Relaxed structures from a DFT study of Si on In's site at the coherent twin boundary on (111) in InAs (F-43m)

They can include metastable forms and reference structures, such as a clean host or a free molecule. Learned potentials proposed many of the starting structures, and made any amorphous part.

A guest at one site (As120In119Si, charge +1), relaxed in r2SCAN:
240
Lattice="12.9594 -7.4821 0 0 14.9643 0 0 0 35.287" pbc="T T T"
In 10.818 -3.751 0.02
In 6.461 3.731 0.02
In 2.16 11.245 0.02
As 6.493 -3.75 2.639
As 4.332 -0.007 2.632
As 8.654 -0.006 2.639
As 12.958 0.016 2.639
As 10.786 3.733 2.639
As 2.16 3.756 2.632
As 4.321 7.498 2.639
As 8.625 7.476 2.639
As 12.947 7.475 2.632
As 10.834 -3.761 2.685
As 6.446 3.722 2.685
As 2.16 11.263 2.685
In 6.496 -1.256 3.502
In 10.814 -1.251 3.524
In 2.16 -1.188 3.535
In 0.051 2.465 3.535
In 4.27 2.466 3.535
In 8.629 2.485 3.524
In 12.957 2.51 3.524
In 6.466 6.231 3.524
In 10.783 6.226 3.502
In 2.16 6.254 3.502
In 4.323 9.991 3.524
In 8.651 9.967 3.524
As 6.503 -1.26 6.146
As 10.777 6.222 6.147
As 2.16 6.262 6.146
As 8.686 -5.007 6.171
As 10.839 -1.275 6.171
As 2.16 -1.034 6.237
As 0.184 2.389 6.237
As 4.137 2.389 6.237
As 8.595 2.475 6.171
As 6.44 6.206 6.171
As 0.006 10.026 6.171
As 4.315 10.025 6.171
Si 2.161 1.248 7.043
In 10.8 1.248 7.049
In 6.481 8.73 7.049
In 8.663 -2.506 7.056
In 4.333 -2.435 7.072
In 6.435 1.207 7.072
In 0.058 4.97 7.072
In 4.263 4.97 7.072
In 8.617 4.975 7.056
In 12.948 5.048 7.072
In 10.845 8.689 7.072
In 2.161 8.756 7.056
As 2.16 1.247 9.473
As 4.332 -2.497 9.71
As 8.64 -2.494 9.705
As 6.488 1.239 9.711
As 10.8 1.247 9.699
As 0.004 4.999 9.71
As 4.317 4.999 9.711
As 8.64 4.988 9.705
As 12.949 4.986 9.711
As 2.161 8.73 9.705
As 6.48 8.729 9.699
As 10.792 8.721 9.71
In 2.16 -1.246 10.524
In 0.002 2.493 10.524
In 4.319 2.493 10.524
In 8.632 -4.984 10.591
In 6.487 -1.251 10.604
In 10.792 -1.242 10.591
In 8.648 2.498 10.591
In 2.16 6.243 10.604
In 6.487 6.24 10.591
In 10.793 6.231 10.604
In -0.001 9.967 10.591
In 4.321 9.967 10.591
As 2.161 -1.219 13.172
As 6.485 -1.249 13.238
As 10.806 -1.247 13.227
As 0.026 2.48 13.172
As 4.296 2.48 13.173
As 8.637 2.489 13.228
As 12.958 2.5 13.228
As 2.161 6.24 13.238
As 6.475 6.235 13.228
As 10.796 6.233 13.238
As 4.324 9.982 13.227
As 8.644 9.971 13.228
In 10.819 -3.752 14.082
In 6.486 -3.744 14.117
In 0.002 0.001 14.099
In 4.319 0.001 14.1
In 8.646 -0.003 14.117
In 2.161 3.74 14.1
In 6.461 3.73 14.082
In 10.795 3.738 14.117
In 0.001 7.489 14.117
In 4.32 7.488 14.117
In 8.635 7.479 14.117
In 2.161 11.245 14.082
As 10.811 -3.747 16.729
As 0.004 0.001 16.741
As 4.318 0.001 16.741
As 2.161 3.738 16.741
As 6.47 3.735 16.729
As 2.161 11.235 16.729
As 6.483 -3.742 16.756
As 8.642 -0.002 16.756
As 10.798 3.74 16.756
As 0.001 7.484 16.756
As 4.32 7.484 16.756
As 8.638 7.481 16.756
In 10.802 -6.236 17.63
In 4.32 -2.492 17.63
In 8.651 -2.5 17.627
In 2.16 1.247 17.633
In 6.478 1.246 17.63
In 10.8 1.247 17.641
In 0.002 4.986 17.63
In 4.319 4.986 17.63
In 8.63 4.982 17.627
In 2.16 8.741 17.627
In 6.48 8.729 17.641
In 0.001 12.472 17.63
As 10.801 -6.235 20.273
As 4.319 -2.493 20.274
As 8.645 -2.497 20.271
As 2.16 1.247 20.275
As 6.479 1.247 20.274
As 10.8 1.247 20.282
As 0.001 4.986 20.274
As 4.32 4.986 20.274
As 8.635 4.985 20.272
As 2.16 8.734 20.271
As 6.48 8.729 20.282
As 0.001 12.471 20.273
In 8.642 -4.989 21.16
In 2.16 -1.247 21.16
In 6.482 -1.249 21.153
In 10.801 -1.249 21.16
In 0.001 2.493 21.16
In 4.319 2.493 21.16
In 8.638 2.493 21.16
In 2.16 6.238 21.153
In 6.478 6.233 21.16
In 10.797 6.233 21.153
In 0 9.978 21.16
In 4.319 9.978 21.16
As 8.64 -4.989 23.804
As 2.16 -1.247 23.804
As 6.48 -1.248 23.799
As 10.8 -1.248 23.804
As 0.001 2.493 23.804
As 4.319 2.493 23.804
As 8.639 2.493 23.804
As 2.16 6.235 23.799
As 6.479 6.234 23.804
As 10.799 6.234 23.799
As 0 9.976 23.804
As 4.32 9.976 23.804
In 6.48 -3.741 24.689
In 10.8 -3.742 24.689
In 4.321 -0.002 24.69
In 8.638 -0.002 24.689
In 2.159 3.742 24.69
In 6.478 3.74 24.689
In 10.798 3.741 24.689
In 0.001 7.481 24.689
In 4.318 7.481 24.689
In 8.64 7.48 24.689
In 12.957 7.48 24.69
In 2.159 11.223 24.689
As 6.48 -3.741 27.346
As 10.8 -3.742 27.345
As 4.322 -0.002 27.348
As 8.639 -0.001 27.346
As 2.16 3.743 27.348
As 6.479 3.741 27.345
As 10.799 3.742 27.346
As 0.001 7.481 27.346
As 4.319 7.481 27.346
As 8.64 7.481 27.346
As 12.957 7.481 27.348
As 2.16 11.223 27.345
In 8.64 -4.988 28.223
In 2.16 -1.247 28.224
In 6.482 -1.248 28.231
In 10.8 -1.248 28.223
In 0 2.494 28.224
In 4.32 2.494 28.224
In 8.639 2.494 28.223
In 2.16 6.237 28.231
In 6.48 6.235 28.223
In 10.798 6.234 28.231
In 0.001 9.976 28.223
In 4.32 9.976 28.223
As 8.64 -4.988 30.871
As 12.958 -4.988 30.873
As 6.484 -1.25 30.882
As 10.799 -1.248 30.871
As 4.32 2.494 30.873
As 8.638 2.494 30.871
As 2.159 6.24 30.882
As 6.479 6.234 30.871
As 10.794 6.232 30.882
As 0 9.976 30.871
As 4.319 9.976 30.871
As 2.159 13.716 30.873
In 2.16 1.247 31.744
In 10.799 1.247 31.745
In 6.48 8.729 31.745
In 10.798 -6.234 31.751
In 4.319 -2.495 31.751
In 8.647 -2.498 31.76
In 12.958 -2.493 31.751
In 6.481 1.248 31.751
In 4.321 4.989 31.751
In 8.632 4.984 31.76
In 2.16 8.737 31.76
In 0 12.469 31.751
As 4.323 -2.497 34.404
As 8.657 -2.504 34.415
As 12.958 -2.489 34.404
As 2.16 1.247 34.396
As 6.484 1.246 34.404
As 10.799 1.247 34.395
As 4.321 4.993 34.404
As 8.622 4.978 34.415
As 12.956 4.985 34.404
As 2.16 8.75 34.415
As 6.479 8.729 34.395
As 10.795 8.728 34.404
In 12.958 -7.483 35.263
In 6.488 -3.744 35.275
In 4.321 -0.001 35.263
In 8.646 -0.005 35.275
In 2.16 3.743 35.263
In 10.792 3.738 35.275
In 0.002 7.491 35.275
In 4.318 7.491 35.275
In 8.633 7.477 35.275

A guest at one site (As120In119Si, charge +1), relaxed in r2SCAN:
240
Lattice="12.9594 -7.4821 0 0 14.9643 0 0 0 35.287" pbc="T T T"
In 6.481 -3.737 -0.001
In 10.803 -3.744 -0.001
In 10.797 3.738 -0.001
In 0.005 7.481 -0.001
In 8.636 7.481 -0.001
In 2.159 11.227 -0.001
As 4.32 -0.01 2.631
As 8.642 -0.002 2.642
As 2.152 3.746 2.631
As 6.489 3.746 2.631
As 4.32 7.484 2.643
As 12.958 7.481 2.643
As 6.482 -3.732 2.653
As 10.807 -3.748 2.653
As 10.793 3.735 2.653
As 0.009 7.479 2.653
As 8.631 7.479 2.653
As 2.158 11.232 2.653
In 8.641 -4.988 3.525
In 2.158 -1.235 3.532
In 6.483 -1.235 3.532
In 10.804 -1.249 3.517
In 0.01 2.486 3.532
In 4.321 2.494 3.453
In 8.632 2.486 3.532
In 2.172 6.231 3.532
In 6.469 6.231 3.532
In 10.797 6.233 3.517
In 0.001 9.976 3.525
In 4.321 9.98 3.517
As 4.321 2.494 6.103
As 8.64 -4.989 6.177
As 2.162 -1.227 6.191
As 6.48 -1.228 6.191
As 10.8 -1.247 6.165
As 0.019 2.485 6.191
As 8.623 2.485 6.191
As 2.178 6.224 6.191
As 6.464 6.224 6.191
As 10.801 6.235 6.165
As 0.001 9.976 6.177
As 4.321 9.975 6.165
In 4.321 -2.495 7.041
In 0 4.989 7.041
In 8.642 4.988 7.041
In 10.805 -6.237 7.053
In 8.641 -2.49 7.053
In 10.797 1.245 7.053
In 2.207 1.273 7.066
In 6.435 1.273 7.066
In 4.321 4.935 7.066
In 2.165 8.726 7.053
In 6.477 8.726 7.053
In 0.002 12.474 7.053
As 10.845 -6.22 9.709
As 8.605 -2.465 9.709
As 12.939 -2.482 9.697
As 10.756 1.262 9.709
As 8.662 5 9.697
As 2.169 8.683 9.709
As 6.472 8.682 9.709
As 4.321 12.446 9.697
As 0.037 12.5 9.709
As 2.346 1.354 9.778
As 6.295 1.354 9.777
As 4.32 4.773 9.777
In 8.64 -4.989 10.579
In 2.212 -1.227 10.604
In 6.429 -1.227 10.604
In 10.778 -1.235 10.594
In 0.044 2.528 10.604
Si 4.32 2.493 10.586
In 8.596 2.528 10.604
In 2.153 6.18 10.604
In 6.488 6.179 10.604
In 10.822 6.247 10.594
In 0 9.976 10.579
In 4.32 9.95 10.594
As 4.321 2.494 13
As 8.64 -4.988 13.22
As 12.952 -4.996 13.234
As 6.491 -1.25 13.234
As 10.801 -1.248 13.232
As 8.648 2.486 13.234
As 2.164 6.246 13.234
As 6.477 6.245 13.234
As 10.799 6.234 13.232
As 0.001 9.976 13.22
As 4.321 9.977 13.232
As 2.15 13.714 13.234
In 4.32 -0.001 14.05
In 2.16 3.741 14.05
In 6.481 3.741 14.05
In 10.792 -3.739 14.116
In 8.648 -0.005 14.125
In 12.954 0.006 14.116
In 10.808 3.743 14.116
In 4.32 7.491 14.125
In 8.646 7.488 14.116
In 12.952 7.477 14.125
In 2.158 11.215 14.116
In 6.482 11.215 14.116
As 4.32 0.029 16.699
As 2.185 3.727 16.699
As 6.455 3.727 16.699
As 6.483 -3.736 16.753
As 10.803 -3.746 16.753
As 8.642 -0.001 16.76
As 10.797 3.736 16.753
As 0.006 7.482 16.753
As 4.32 7.485 16.76
As 8.634 7.482 16.753
As 12.957 7.481 16.76
As 2.157 11.228 16.753
In 4.32 -2.472 17.607
In 8.644 -2.496 17.642
In 2.161 1.248 17.627
In 6.478 1.248 17.627
In 10.803 1.243 17.642
In 0.019 4.977 17.607
In 4.32 4.986 17.627
In 8.62 4.977 17.607
In 12.954 4.986 17.642
In 2.16 8.735 17.642
In 6.478 8.734 17.642
In 10.795 8.726 17.642
As 4.319 -2.482 20.254
As 8.641 -2.494 20.281
As 2.162 1.249 20.268
As 6.476 1.249 20.268
As 10.801 1.246 20.281
As 0.01 4.982 20.254
As 4.319 4.985 20.268
As 8.629 4.982 20.254
As 12.957 4.988 20.281
As 2.16 8.732 20.281
As 6.479 8.732 20.281
As 10.797 8.728 20.281
In 8.639 -4.988 21.165
In 10.809 -1.253 21.152
In 2.16 -1.245 21.156
In 6.478 -1.245 21.156
In 0.001 2.494 21.156
In 4.319 2.494 21.16
In 8.637 2.494 21.156
In 2.16 6.233 21.156
In 6.477 6.234 21.156
In 10.788 6.229 21.152
In -0.001 9.976 21.165
In 4.319 9.988 21.152
As 8.639 -4.988 23.806
As 2.16 -1.246 23.798
As 6.478 -1.246 23.798
As 10.803 -1.249 23.796
As 0 2.494 23.798
As 4.319 2.494 23.801
As 8.637 2.494 23.798
As 2.159 6.234 23.798
As 6.478 6.234 23.798
As 10.794 6.233 23.796
As -0.001 9.976 23.806
As 4.319 9.982 23.796
In 6.478 -3.74 24.69
In 10.8 -3.742 24.69
In 4.318 0 24.69
In 8.64 -0.001 24.683
In 2.159 3.741 24.69
In 6.478 3.741 24.69
In 10.797 3.741 24.69
In 0 7.481 24.69
In 4.318 7.485 24.683
In 8.637 7.481 24.69
In 12.956 7.481 24.683
In 2.159 11.225 24.69
As 6.479 -3.741 27.344
As 10.799 -3.741 27.344
As -0.001 0 27.339
As 4.319 0 27.344
As 8.639 0 27.339
As 2.159 3.742 27.344
As 6.48 3.742 27.345
As 10.798 3.741 27.344
As -0.001 7.482 27.344
As 4.319 7.483 27.339
As 8.639 7.482 27.344
As 2.16 11.224 27.344
In 8.639 -4.988 28.224
In 2.158 -1.246 28.224
In 6.481 -1.246 28.224
In 10.798 -1.246 28.224
In -0.001 2.493 28.224
In 4.319 2.494 28.224
In 8.64 2.493 28.224
In 2.16 6.237 28.224
In 6.479 6.237 28.224
In 10.8 6.236 28.224
In 0 9.977 28.224
In 4.319 9.975 28.224
As 8.639 -4.988 30.872
As 12.957 -4.989 30.872
As 6.48 -1.248 30.872
As 10.797 -1.246 30.871
As 4.319 2.494 30.87
As 8.64 2.493 30.871
As 2.159 6.236 30.872
As 6.479 6.236 30.872
As 10.801 6.236 30.871
As -0.001 9.976 30.872
As 4.319 9.974 30.871
As 2.158 13.716 30.871
In 12.957 -2.493 31.747
In 2.159 1.247 31.748
In 6.48 1.247 31.748
In 4.32 4.989 31.748
In 8.641 4.989 31.747
In 4.32 12.468 31.747
In 10.798 -6.235 31.754
In 8.64 -2.495 31.754
In 10.8 1.247 31.754
In 2.159 8.73 31.754
In 6.48 8.73 31.754
In -0.001 12.469 31.754
As 8.643 -2.496 34.405
As 12.955 -2.492 34.397
As 2.16 1.247 34.398
As 6.48 1.247 34.398
As 10.802 1.245 34.405
As 4.32 4.988 34.398
As 8.644 4.99 34.397
As 12.956 4.986 34.405
As 2.16 8.732 34.405
As 6.48 8.732 34.405
As 10.797 8.727 34.405
As 4.32 12.465 34.397
In 0.001 0 35.277
In 4.32 -0.006 35.267
In 8.64 0 35.277
In 2.155 3.744 35.267
In 6.485 3.744 35.267
In 4.32 7.482 35.277

A guest at one site (As120In119Si, charge +1), relaxed in r2SCAN:
240
Lattice="12.9594 -7.4821 0 0 14.9643 0 0 0 35.287" pbc="T T T"
In 4.318 0.062 0.012
In 2.21 3.713 0.012
In 6.426 3.713 0.012
As 10.841 -3.759 2.643
As 6.474 -3.694 2.643
As 8.657 -0.01 2.626
As 10.756 3.723 2.643
As 0.036 7.457 2.643
As 4.318 7.506 2.626
As 8.601 7.456 2.643
As 12.939 7.472 2.626
As 2.163 11.271 2.643
As 4.319 0.213 2.716
As 2.342 3.637 2.716
As 6.295 3.637 2.715
In 8.639 -4.987 3.521
In 10.821 -1.258 3.521
In 2.151 -1.19 3.539
In 6.487 -1.191 3.539
In 0.043 2.461 3.539
Si 4.319 2.496 3.525
In 8.595 2.461 3.539
In 2.21 6.217 3.539
In 6.427 6.217 3.539
In 10.776 6.224 3.521
In -0.001 9.978 3.521
In 4.319 10.003 3.521
As 4.32 2.495 5.94
As 8.64 -4.988 6.161
As 12.95 -4.982 6.168
As 6.479 -1.257 6.168
As 10.799 -1.246 6.159
As 8.649 2.5 6.168
As 2.15 6.241 6.168
As 6.49 6.241 6.168
As 10.8 6.236 6.159
As 0 9.977 6.161
As 4.32 9.976 6.159
As 2.161 13.707 6.168
In 2.158 1.246 6.991
In 6.482 1.246 6.991
In 4.32 4.992 6.991
In 8.65 -2.497 7.058
In 12.952 -2.489 7.06
In 10.808 1.241 7.058
In 8.648 4.993 7.06
In 12.95 4.985 7.058
In 2.162 8.74 7.058
In 6.479 8.74 7.058
In 10.792 8.723 7.058
In 4.32 12.462 7.061
As 2.182 1.258 9.65
As 6.46 1.258 9.65
As 4.321 4.963 9.649
As 10.803 -6.236 9.703
As 8.64 -2.494 9.703
As 10.799 1.246 9.703
As -0.001 4.989 9.703
As 8.644 4.989 9.703
As 2.162 8.727 9.703
As 6.481 8.727 9.703
As 0.003 12.47 9.703
As 4.321 12.466 9.703
In 8.641 -4.989 10.589
In 2.164 -1.235 10.565
In 6.478 -1.235 10.566
In 10.799 -1.247 10.59
In 0.014 2.489 10.565
In 4.321 2.493 10.59
In 8.628 2.489 10.565
In 2.171 6.224 10.565
In 6.471 6.225 10.565
In 10.803 6.235 10.59
In 0.001 9.975 10.589
In 4.321 9.972 10.59
As 8.642 -4.989 13.227
As 2.162 -1.241 13.209
As 6.483 -1.241 13.209
As 10.803 -1.249 13.228
As 0.009 2.488 13.209
As 4.322 2.493 13.225
As 8.636 2.488 13.209
As 2.169 6.231 13.209
As 6.475 6.231 13.209
As 10.801 6.233 13.228
As 0.003 9.975 13.227
As 4.322 9.976 13.228
In 6.482 -3.735 14.102
In 10.808 -3.747 14.102
In 0.003 -0.001 14.107
In 4.322 -0.004 14.104
In 8.641 -0.001 14.107
In 2.16 3.741 14.104
In 6.484 3.741 14.104
In 10.795 3.735 14.102
In 0.009 7.477 14.102
In 4.322 7.48 14.107
In 8.635 7.477 14.102
In 2.162 11.229 14.102
As 6.482 -3.739 16.746
As 10.805 -3.744 16.746
As 0.002 -0.001 16.749
As 4.322 -0.001 16.748
As 8.642 -0.001 16.749
As 2.162 3.74 16.748
As 6.482 3.739 16.748
As 10.799 3.738 16.746
As 0.005 7.479 16.746
As 4.322 7.481 16.749
As 8.639 7.479 16.746
As 2.163 11.225 16.746
In 4.322 -2.494 17.634
In 8.644 -2.497 17.63
In 2.162 1.245 17.632
In 6.482 1.245 17.632
In 10.804 1.244 17.63
In 0.003 4.986 17.634
In 4.322 4.986 17.632
In 8.641 4.986 17.634
In 2.162 8.73 17.63
In 6.482 8.73 17.63
In 10.799 8.726 17.63
In 0 12.467 17.63
As 10.8 -6.237 20.276
As 4.321 -2.494 20.28
As 8.642 -2.496 20.276
As 2.162 1.246 20.277
As 6.481 1.246 20.277
As 10.802 1.245 20.276
As 0.002 4.987 20.28
As 4.321 4.986 20.277
As 8.64 4.986 20.28
As 2.161 8.729 20.276
As 6.481 8.729 20.276
As 0.001 12.469 20.276
In 8.641 -4.989 21.159
In 2.159 -1.248 21.159
In 6.482 -1.248 21.159
In 10.8 -1.248 21.158
In 0.001 2.491 21.159
In 4.321 2.493 21.16
In 8.641 2.491 21.159
In 2.162 6.235 21.159
In 6.48 6.235 21.159
In 10.801 6.234 21.158
In 0.001 9.975 21.159
In 4.321 9.974 21.158
As 8.64 -4.989 23.805
As 2.158 -1.247 23.806
As 6.482 -1.247 23.806
As 10.799 -1.247 23.805
As 0 2.491 23.806
As 4.32 2.493 23.806
As 8.64 2.491 23.806
As 2.162 6.236 23.806
As 6.478 6.236 23.806
As 10.8 6.235 23.805
As 0 9.976 23.805
As 4.32 9.975 23.805
In 6.479 -3.741 24.689
In 10.8 -3.741 24.688
In 4.32 -0.002 24.689
In 8.641 -0.002 24.697
In 2.159 3.741 24.688
In 6.48 3.741 24.689
In 10.798 3.741 24.688
In 0 7.48 24.688
In 4.32 7.484 24.697
In 8.639 7.48 24.688
In 12.957 7.48 24.697
In 2.16 11.223 24.689
As 6.479 -3.74 27.347
As 10.799 -3.74 27.347
As 4.319 -0.001 27.348
As 2.158 3.742 27.348
As 6.48 3.742 27.348
As 10.798 3.742 27.347
As -0.001 7.482 27.347
As 8.639 7.482 27.347
As 2.159 11.224 27.347
As 8.643 -0.002 27.358
As 4.319 7.488 27.358
As 12.954 7.48 27.358
In 8.639 -4.987 28.221
In 12.958 -4.986 28.226
In 10.806 -1.25 28.235
In 2.16 -1.247 28.226
In 6.479 -1.247 28.226
In 4.319 2.495 28.219
In 8.64 2.496 28.226
In 2.158 6.237 28.226
In 6.48 6.237 28.226
In 10.792 6.232 28.235
In -0.001 9.977 28.221
In 4.319 9.986 28.235
As 8.638 -4.987 30.87
As 12.953 -4.988 30.878
As 10.816 -1.256 30.889
As 6.481 -1.249 30.878
As 4.318 2.495 30.869
As 8.642 2.494 30.878
As 12.957 2.495 30.87
As 2.157 6.241 30.878
As 6.479 6.241 30.878
As 10.78 6.226 30.889
As 4.318 9.998 30.889
As 2.155 13.715 30.878
In 8.646 -2.495 31.748
In 2.157 1.248 31.737
In 6.479 1.248 31.737
In 10.803 1.243 31.748
In 4.318 4.991 31.737
In 12.95 4.987 31.748
In 2.16 8.738 31.749
In 6.476 8.738 31.748
In 10.792 8.725 31.748
In 4.318 -2.471 31.782
In 0.017 4.979 31.781
In 8.619 4.979 31.781
As 4.318 -2.451 34.447
As 8.65 -2.5 34.399
As 2.145 1.242 34.393
As 6.49 1.242 34.393
As 10.81 1.241 34.399
As 0.034 4.969 34.447
As 4.318 5.004 34.393
As 8.602 4.969 34.447
As 12.945 4.982 34.399
As 2.158 8.746 34.399
As 6.478 8.746 34.399
As 10.785 8.724 34.399
In 6.481 -3.725 35.283
In 10.809 -3.749 35.283
In 8.653 -0.007 35.266
In 10.787 3.733 35.283
In 0.012 7.48 35.283
In 4.318 7.501 35.266
In 8.624 7.48 35.283
In 12.943 7.475 35.266
In 2.155 11.239 35.283

A guest at one site (As120In119Si, charge +1), relaxed in r2SCAN:
240
Lattice="12.9594 -7.4821 0 0 14.9643 0 0 0 35.287" pbc="T T T"
In 8.639 0 0
In 4.32 7.482 0.001
As 6.479 -3.741 2.641
As 10.798 -3.741 2.638
As 0 0 2.637
As 4.321 0.001 2.638
As 2.162 3.742 2.638
As 6.481 3.741 2.641
As 10.8 3.739 2.638
As 0 7.48 2.641
As 8.638 7.483 2.638
As 2.16 11.221 2.638
As 8.64 0 2.654
As 4.32 7.482 2.654
In 8.639 -4.988 3.516
In 2.162 -1.248 3.509
In 6.476 -1.249 3.525
In 10.803 -1.25 3.525
In 0.001 2.496 3.509
In 4.321 2.494 3.516
In 8.641 2.498 3.525
In 2.157 6.232 3.525
In 6.484 6.233 3.525
In 10.799 6.234 3.509
In 0 9.975 3.516
In 4.32 9.98 3.525
As 8.638 -4.987 6.167
As 10.807 -1.256 6.178
As 2.159 -1.246 6.16
As 6.469 -1.249 6.178
As 0.001 2.492 6.16
As 4.323 2.495 6.167
As 8.644 2.504 6.178
As 2.153 6.226 6.178
As 6.491 6.233 6.178
As 10.802 6.236 6.16
As 0.001 9.973 6.166
As 4.317 9.986 6.178
In 10.801 -6.235 7.034
In 8.636 -2.491 7.047
In 2.16 1.247 7.034
In 6.485 1.249 7.047
In 10.8 1.242 7.047
In 4.325 4.991 7.047
In 2.161 8.724 7.047
In 6.476 8.731 7.047
In 0.001 12.471 7.034
In 4.305 -2.485 7.078
In 0.001 4.97 7.078
In 8.657 4.997 7.078
As 10.787 -6.228 9.698
As 8.627 -2.488 9.707
As 10.801 1.232 9.707
As 2.174 1.254 9.698
As 6.493 1.255 9.707
As 4.334 4.994 9.707
As 2.16 8.714 9.707
As 6.468 8.737 9.707
As 0.001 12.455 9.698
As 4.285 -2.474 9.752
As 0.001 4.946 9.752
As 8.676 5.008 9.752
In 8.625 -4.98 10.574
In 10.797 -1.263 10.588
In 2.108 -1.218 10.603
In 6.469 -1.237 10.588
In 0 2.433 10.602
In 4.335 2.502 10.574
In 8.655 2.498 10.588
In 2.163 6.219 10.588
In 6.492 6.245 10.588
In 10.852 6.265 10.602
In 0 9.958 10.574
In 4.306 9.98 10.588
As 8.622 -4.977 13.22
As 10.805 -1.293 13.234
As 6.438 -1.229 13.234
As 4.34 2.505 13.22
As 8.678 2.522 13.234
As 2.155 6.188 13.234
As 6.523 6.254 13.234
As 0.001 9.954 13.22
As 4.284 10.003 13.234
As 1.978 -1.142 13.304
As 0.001 2.283 13.304
As 10.983 6.34 13.304
In 10.793 -3.795 14.131
In 6.458 -3.729 14.115
Si 0 0 14.111
In 4.277 0.033 14.131
In 8.64 0 14.11
In 2.168 3.686 14.131
In 6.503 3.754 14.115
In 10.851 3.761 14.131
In 0 7.456 14.115
In 4.32 7.481 14.11
In 8.684 7.516 14.131
In 2.11 11.244 14.131
As 0.001 0 16.527
As 6.481 -3.742 16.755
As 10.802 -3.73 16.761
As 4.328 -0.007 16.761
As 8.64 0 16.75
As 6.479 3.74 16.755
As 10.79 3.738 16.761
As 2.158 3.752 16.761
As 0 7.484 16.755
As 4.32 7.482 16.75
As 8.632 7.475 16.761
As 2.171 11.22 16.761
In 10.799 -6.235 17.577
In 8.633 -2.489 17.644
In 2.161 1.247 17.578
In 10.799 1.239 17.643
In 6.488 1.25 17.644
In 4.327 4.993 17.644
In 2.161 8.721 17.643
In 6.472 8.732 17.643
In 0 12.469 17.577
In 4.328 -2.499 17.651
In 0 4.998 17.651
In 8.631 4.983 17.651
As 10.824 -6.249 20.226
As 2.135 1.233 20.227
As 0 12.499 20.227
As 4.322 -2.496 20.286
As 8.644 -2.494 20.28
As 6.476 1.243 20.28
As 10.797 1.252 20.28
As 0 4.991 20.286
As 4.314 4.988 20.28
As 8.636 4.986 20.286
As 2.162 8.734 20.28
As 6.483 8.725 20.28
In 8.658 -4.999 21.135
In 4.3 2.483 21.136
In -0.001 9.998 21.136
In 6.483 -1.25 21.168
In 2.158 -1.246 21.153
In 10.8 -1.242 21.168
In -0.001 2.492 21.153
In 8.634 2.492 21.168
In 2.158 6.24 21.168
In 6.475 6.232 21.168
In 10.8 6.236 21.153
In 4.324 9.974 21.168
As 8.649 -4.994 23.781
As 2.156 -1.246 23.793
As 6.48 -1.248 23.806
As 10.799 -1.245 23.806
As -0.001 2.491 23.793
As 4.308 2.488 23.782
As 8.637 2.493 23.806
As 2.158 6.237 23.806
As 6.477 6.234 23.806
As 10.801 6.237 23.793
As -0.001 9.988 23.781
As 4.321 9.976 23.806
In 12.958 -7.482 24.69
In 6.488 -3.747 24.683
In 10.8 -3.743 24.687
In 4.316 -0.001 24.687
In 8.638 0 24.695
In 12.958 0.011 24.683
In 2.157 3.739 24.687
In 6.469 3.735 24.683
In 10.799 3.743 24.687
In 4.318 7.482 24.695
In 8.64 7.481 24.687
In 2.158 11.225 24.687
As 6.482 -3.743 27.337
As 10.799 -3.742 27.34
As -0.001 0 27.341
As 4.318 0 27.34
As 8.638 0 27.345
As 2.158 3.74 27.34
As 6.475 3.739 27.337
As 10.799 3.742 27.34
As -0.001 7.487 27.337
As 4.319 7.482 27.345
As 8.639 7.482 27.34
As 2.158 11.224 27.34
In 8.64 -4.989 28.226
In 2.159 -1.247 28.224
In 6.478 -1.249 28.222
In 10.801 -1.246 28.222
In -0.001 2.494 28.224
In 4.318 2.493 28.226
In 8.637 2.496 28.222
In 2.157 6.236 28.222
In 6.48 6.233 28.222
In 10.799 6.235 28.224
In -0.001 9.978 28.226
In 4.321 9.978 28.222
As 8.638 -4.988 30.871
As 2.159 -1.247 30.868
As 6.478 -1.248 30.867
As 10.799 -1.248 30.867
As -0.001 2.494 30.868
As 4.319 2.494 30.871
As 8.638 2.495 30.867
As 2.158 6.234 30.867
As 6.479 6.235 30.867
As 10.798 6.235 30.868
As -0.001 9.975 30.871
As 4.318 9.977 30.867
In 10.799 -6.235 31.749
In 4.319 -2.494 31.75
In 2.159 1.247 31.749
In -0.001 4.988 31.75
In 8.639 4.988 31.75
In -0.001 12.47 31.749
In 8.638 -2.493 31.75
In 6.48 1.246 31.75
In 10.797 1.246 31.75
In 4.319 4.99 31.75
In 2.16 8.728 31.75
In 6.477 8.729 31.75
As 10.798 -6.235 34.397
As 4.319 -2.494 34.397
As 8.638 -2.492 34.399
As 2.16 1.247 34.397
As 6.481 1.247 34.399
As 10.798 1.245 34.399
As -0.001 4.988 34.397
As 4.32 4.99 34.399
As 8.639 4.988 34.397
As 2.161 8.727 34.399
As 6.477 8.729 34.399
As -0.001 12.469 34.397
In 6.479 -3.741 35.278
In 10.798 -3.74 35.275
In 0 0 35.274
In 4.321 0 35.275
In 2.161 3.742 35.275
In 6.48 3.741 35.278
In 10.799 3.74 35.275
In 0 7.481 35.278
In 8.638 7.483 35.275
In 2.16 11.222 35.275
